Relaxed crystal structures

Sr2N (R-3m), relaxed in vdW-DF-cx:
{"group": "R-3m", "cell": {"a": 3.797, "c": 20.62}, "sites": [["Sr", "6c", 0, 0, 0.267], ["N", "3a", 0, 0, 0]]}

Lu2C (R-3m), relaxed in vdW-DF-cx:
{"group": "R-3m", "cell": {"a": 3.462, "c": 17.355}, "sites": [["Lu", "6c", 0, 0, 0.2581], ["C", "3a", 0, 0, 0]]}

Ba2N (R-3m), relaxed in vdW-DF-cx:
{"group": "R-3m", "cell": {"a": 3.934, "c": 22.324}, "sites": [["Ba", "6c", 0, 0, 0.2667], ["N", "3a", 0, 0, 0]]}

Nd2N (R-3m), relaxed in vdW-DF-cx:
{"group": "R-3m", "cell": {"a": 3.607, "c": 18.77}, "sites": [["Nd", "6c", 0, 0, 0.2599], ["N", "3a", 0, 0, 0]]}

Th2C (R-3m), relaxed in vdW-DF-cx:
{"group": "R-3m", "cell": {"a": 3.631, "c": 18.659}, "sites": [["Th", "6c", 0, 0, 0.2551], ["C", "3a", 0, 0, 0]]}

Zr2C (R-3m), relaxed in vdW-DF-cx:
{"group": "R-3m", "cell": {"a": 3.309, "c": 15.977}, "sites": [["Zr", "6c", 0, 0, 0.2546], ["C", "3a", 0, 0, 0]]}

Ca2N (R-3m), relaxed in vdW-DF-cx:
{"group": "R-3m", "cell": {"a": 3.563, "c": 19.011}, "sites": [["Ca", "6c", 0, 0, 0.2677], ["N", "3a", 0, 0, 0]]}
